Relaxed surfaces of Sc5S5Se (C2/m)

Miller indices refer to the conventional cell with roughly a = 11.7 Å, b = 5.2 Å, c = 7.4 Å, beta = 108.3°. A slab's termination, or an adsorbate's site, needn't be the most stable one. Unless it was free, the lattice is the bulk crystal's, which may come from another functional.

A (010) slab (20 S, 20 Sc and 4 Se atoms), relaxed in r2SCAN:
44
Lattice="7.4217 0 0 -3.7228 11.1475 0 0 0 22.6845" pbc="T T F"
Se -1.861 5.574 6.884
S 1.773 1.948 7.36
S 5.639 1.938 7.398
S 1.849 5.574 7.398
S -1.94 9.209 7.398
S 1.926 9.2 7.36
Sc 0 0 7.605
Sc 3.693 3.654 7.624
Sc -0.003 3.756 7.646
Sc 3.701 7.391 7.646
Sc 0.006 7.493 7.624
S 0 0 10.045
Se 3.711 0 9.975
Sc 1.828 1.806 9.994
Sc 5.579 1.86 10.032
Sc -1.881 9.287 10.032
Sc 1.87 9.342 9.994
S 0.008 3.724 10.097
S 3.686 3.696 10.064
Sc 1.849 5.574 10.107
S 3.691 7.424 10.097
S 0.013 7.452 10.064
Sc 0 0 12.577
S 1.842 1.85 12.587
S 5.585 1.878 12.621
S 1.849 5.574 12.639
S -1.886 9.269 12.621
S 1.857 9.297 12.587
Sc 3.692 3.713 12.652
Sc 0.021 3.768 12.69
Se -1.861 5.574 12.71
Sc 0.007 7.434 12.652
Sc 3.678 7.38 12.69
Sc 1.852 1.818 15.039
Sc 1.847 9.33 15.039
Sc 5.578 1.92 15.06
Sc 1.849 5.574 15.08
Sc -1.879 9.228 15.06
S 0 0 15.287
S 0.077 3.626 15.324
S 3.632 3.636 15.287
S 0.067 7.512 15.287
S 3.622 7.521 15.324
Se 3.711 0 15.801

A (20-1) slab (10 S, 10 Sc and 2 Se atoms), relaxed in r2SCAN with the first 11 atoms held:
22
Lattice="5.1896 0 0 2.5948 7.8814 0 0 0 22.8722" pbc="T T F"
Sc 0 0 10.119
S 2.595 0 10.119
Sc 2.595 2.65 10.098
S 5.19 2.618 10.065
Sc 5.19 5.232 10.14
S 2.595 5.263 10.174
Sc 2.595 0.019 12.699
Se 2.595 2.624 12.743
S 5.19 5.296 12.749
S 2.595 7.833 12.738
Sc 2.595 5.229 12.788
Se 5.19 5.249 7.409
S 5.19 0.133 7.481
S 2.595 2.498 7.459
Sc 5.19 2.688 7.59
Sc 5.19 7.828 7.665
Sc 5.19 0.045 15.173
Sc 5.19 5.235 15.196
Sc 2.595 2.619 15.263
S 2.595 5.273 15.497
S 5.19 7.876 15.468
S 5.19 2.629 15.753

A (130) slab (30 S, 30 Sc and 6 Se atoms), relaxed in r2SCAN with the first 25 atoms held:
66
Lattice="7.4217 0 0 -1.8734 16.9213 0 0 0 24.8673" pbc="T T F"
S 1.886 13.679 10.579
S 5.516 13.675 10.58
Sc 3.699 11.811 10.869
S 1.881 9.948 11.158
S 5.512 9.944 11.159
Sc 3.687 8.093 11.446
Sc -0.009 8.17 11.434
S 1.849 6.304 11.724
Se 5.56 6.304 11.724
Sc 3.708 4.437 12.013
Sc 0.012 4.515 12.001
S 1.817 2.659 12.289
S 5.609 2.664 12.288
Sc 0 0.796 12.578
S -0.061 15.849 12.868
S 3.731 15.854 12.867
Sc 1.84 14.076 13.143
Sc 5.536 13.998 13.155
Se -0.012 12.209 13.433
S 3.699 12.209 13.433
Sc 5.557 10.343 13.723
Sc 1.861 10.42 13.711
S 0.037 8.569 13.998
S 3.667 8.565 13.998
Sc 1.849 6.702 14.288
S 3.719 14.864 7.629
Se -0.014 11.233 7.689
S -0.001 14.856 7.659
Sc 5.583 16.412 7.721
S 3.713 11.321 8.221
Sc 5.549 13.14 8.201
Sc 1.877 13.187 8.192
Sc 1.859 9.59 8.739
S 0.061 7.778 8.822
S 3.635 7.771 8.792
Sc 5.539 9.503 8.758
Sc 1.851 5.923 9.32
S 3.637 4.038 9.393
S 0.054 4.051 9.375
Se 3.721 0.451 9.587
Sc 1.832 2.285 9.852
Sc 5.578 2.382 9.86
S 0 0.428 9.987
Sc 3.712 15.543 10.248
Sc -0.019 15.469 10.282
S 3.668 4.839 14.552
S 0.018 4.857 14.553
Sc 5.572 3.039 14.934
Sc 1.828 2.982 14.992
S 0.002 1.153 15.222
Sc -0.04 16.178 15.287
Sc 3.707 16.26 15.277
Se 3.695 1.16 15.494
S 1.907 14.493 15.747
Sc 3.698 12.606 15.838
S 5.487 14.497 15.774
S 5.494 10.771 16.329
Sc 3.703 8.962 16.41
Sc 0.002 9.065 16.391
S 1.916 10.765 16.359
S 1.835 7.223 16.932
Sc -0.007 5.315 16.974
Sc 3.708 5.296 16.969
S 1.839 3.73 17.444
S 5.573 3.717 17.393
Se 5.579 7.322 17.444

A (201) slab (30 S, 30 Sc and 6 Se atoms), relaxed in r2SCAN:
66
Lattice="10.3793 0 0 -2.5948 10.8176 0 0 0 26.372" pbc="T T F"
Se 7.778 3.414 7.333
S 0.091 5.903 8.087
S 5.094 5.901 8.091
Sc 7.786 5.767 8.25
S 7.781 8.427 8.353
S 2.596 8.587 8.375
Sc 2.591 6.16 8.472
Sc -0.034 8.345 8.866
Sc 5.225 8.335 8.866
S 2.586 0.043 9.304
S 7.791 0.025 9.328
Sc 5.178 0.007 9.591
Sc 7.792 10.753 9.558
Sc 7.789 2.561 9.718
S 0.039 2.517 9.941
S 5.147 2.548 9.955
Sc 2.588 2.402 10.183
S 2.593 4.984 10.64
S 7.785 5.036 10.634
Sc 0.005 5.056 10.612
Sc 5.183 5.072 10.622
Se -0.02 7.64 11.283
Se 5.208 7.652 11.29
S 7.781 10.206 11.947
Sc -0.006 10.213 11.953
S 2.598 10.221 11.954
Sc 5.194 10.231 11.968
S 7.785 1.97 12.388
Sc -0.022 1.965 12.538
S 2.593 1.907 12.615
Sc 5.211 1.972 12.553
S -0.003 4.452 13.183
Sc 2.595 4.457 13.186
S 5.193 4.462 13.19
Sc 7.784 4.457 13.186
Sc -0.022 6.942 13.819
Sc 5.212 6.949 13.834
S 2.596 7.007 13.757
S 7.784 6.944 13.984
S -0.003 9.511 14.418
Sc 2.6 9.518 14.419
S 5.193 9.526 14.425
Sc 7.78 9.501 14.404
Se -0.018 1.261 15.082
Se 5.209 1.274 15.089
Sc 0.007 3.842 15.75
S 2.597 3.93 15.732
S 7.784 3.878 15.738
Sc 5.185 3.858 15.76
Sc 2.602 6.512 16.189
S 0.043 6.366 16.417
S 5.15 6.396 16.431
Sc 7.78 6.353 16.654
Sc 0.012 8.906 16.781
Sc 5.182 8.979 16.814
S 7.778 8.889 17.044
S 2.603 8.871 17.068
Sc -0.035 0.579 17.506
Sc 5.224 0.569 17.506
Sc 2.599 2.754 17.9
S 2.594 0.327 17.997
S 7.788 0.487 18.019
Sc 7.783 3.147 18.122
S 0.096 3.012 18.281
S 5.099 3.011 18.285
Se 7.791 5.5 19.039

A (40-3) slab (25 S, 25 Sc and 5 Se atoms), relaxed in r2SCAN with the first 25 atoms held:
55
Lattice="5.1896 0 0 2.5948 19.1311 0 0 0 27.4994" pbc="T T F"
S 5.19 6.139 11.359
Sc 2.595 6.16 11.4
Se 2.595 16.961 11.775
Sc 5.19 8.631 12.149
S 2.595 8.652 12.19
Sc 5.19 0.323 12.532
S 2.595 0.398 12.513
Sc 2.595 11.185 12.856
S 5.19 11.185 12.856
S 5.19 2.841 13.198
Sc 2.595 2.916 13.179
S 2.595 13.718 13.522
Sc 5.19 13.739 13.563
Se 2.595 5.409 13.937
Sc 2.595 16.21 14.311
S 5.19 16.231 14.352
Sc 2.595 7.902 14.695
S 5.19 7.977 14.676
S 2.595 18.764 15.018
Sc 5.19 18.764 15.018
Sc 5.19 10.495 15.341
S 2.595 10.42 15.36
S 2.595 2.166 15.684
Sc 5.19 2.187 15.725
Se 5.19 12.988 16.099
Se 2.595 1.777 7.485
Sc 2.595 4.18 8.24
S 5.19 4.465 8.189
S 2.595 6.722 8.833
Sc 5.19 6.878 8.995
Se 5.19 9.399 9.534
Sc 2.595 1.208 9.907
S 5.19 1.076 10.095
S 2.595 12.04 10.357
Sc 5.19 11.807 10.471
S 2.595 3.62 10.697
Sc 5.19 3.582 10.681
S 5.19 14.317 10.988
Sc 2.595 14.471 11.169
Sc 2.595 4.703 16.354
S 2.595 15.409 16.727
S 5.19 4.536 16.88
Sc 5.19 15.501 16.86
Sc 5.19 7.179 16.995
S 2.595 7.156 17.304
Sc 2.595 17.804 17.507
S 5.19 18.093 17.528
Sc 2.595 9.752 17.703
S 5.19 9.629 17.969
Sc 5.19 12.175 18.481
S 2.595 12.032 18.975
Sc 2.595 14.688 19.082
S 5.19 14.549 19.404
Sc 5.19 16.984 19.703
S 2.595 17.146 20.062

A (40-3) slab (40 S, 40 Sc and 8 Se atoms), relaxed in r2SCAN with the first 26 atoms held:
88
Lattice="5.1896 0 0 2.5948 19.1311 0 0 0 33.9862" pbc="T T F"
Sc 2.595 7.902 14.695
S 5.19 7.977 14.676
S 2.595 18.764 15.018
Sc 5.19 18.764 15.018
Sc 5.19 10.495 15.341
S 2.595 10.42 15.36
S 2.595 2.166 15.684
Sc 5.19 2.187 15.725
Se 5.19 12.988 16.099
Sc 2.595 4.658 16.473
S 5.19 4.679 16.514
S 2.595 15.556 16.838
Sc 5.19 15.481 16.857
S 2.595 7.212 17.18
Sc 5.19 7.212 17.18
S 5.19 17.999 17.523
Sc 2.595 18.074 17.504
S 5.19 9.745 17.846
Sc 2.595 9.766 17.887
Se 5.19 1.436 18.261
Sc 5.19 12.237 18.636
S 2.595 12.258 18.677
Sc 5.19 3.929 19.019
S 2.595 4.004 19
Sc 2.595 14.791 19.343
S 5.19 14.791 19.343
Se 2.595 1.813 7.48
S 5.19 4.483 8.205
Sc 2.595 4.21 8.256
S 2.595 6.742 8.863
Sc 5.19 6.875 9.037
Se 5.19 9.41 9.511
Sc 2.595 1.228 9.895
S 5.19 1.108 10.069
S 2.595 12.004 10.355
Sc 5.19 11.806 10.488
S 2.595 3.635 10.72
Sc 5.19 3.619 10.696
S 5.19 14.309 11
Sc 2.595 14.397 11.193
Sc 2.595 6.189 11.411
S 5.19 6.158 11.428
Se 2.595 16.92 11.69
Sc 5.19 8.679 12.084
S 2.595 8.661 12.203
Sc 5.19 0.265 12.454
S 2.595 0.404 12.483
Sc 2.595 11.181 12.851
S 5.19 11.174 12.88
S 5.19 2.815 13.202
Sc 2.595 2.899 13.214
S 2.595 13.708 13.589
Sc 5.19 13.735 13.56
Se 2.595 5.405 13.941
Sc 2.595 16.231 14.256
S 5.19 16.233 14.362
Sc 2.595 6.5 19.689
S 5.19 6.475 19.651
S 2.595 17.335 19.999
Sc 5.19 17.37 20.039
Se 2.595 9.013 20.396
S 2.595 0.723 20.824
Sc 5.19 0.74 20.816
S 5.19 11.528 21.098
Sc 2.595 11.497 21.187
Sc 2.595 3.225 21.54
S 5.19 3.292 21.597
S 2.595 14.033 21.804
Sc 5.19 14.024 21.84
Sc 5.19 5.911 22.041
S 2.595 5.795 22.279
Se 5.19 16.545 22.527
Sc 2.595 8.348 22.827
S 2.595 18.978 23.194
S 5.19 8.184 23.31
Sc 5.19 10.796 23.449
Sc 5.19 19.064 23.351
S 2.595 10.768 23.779
Sc 5.19 2.212 24.017
S 2.595 2.532 24.034
Sc 2.595 13.348 24.156
S 5.19 13.221 24.436
Sc 5.19 15.766 24.925
S 2.595 15.618 25.428
Sc 2.595 18.266 25.555
S 5.19 18.107 25.879
Sc 2.595 1.401 26.201
S 5.19 1.575 26.565
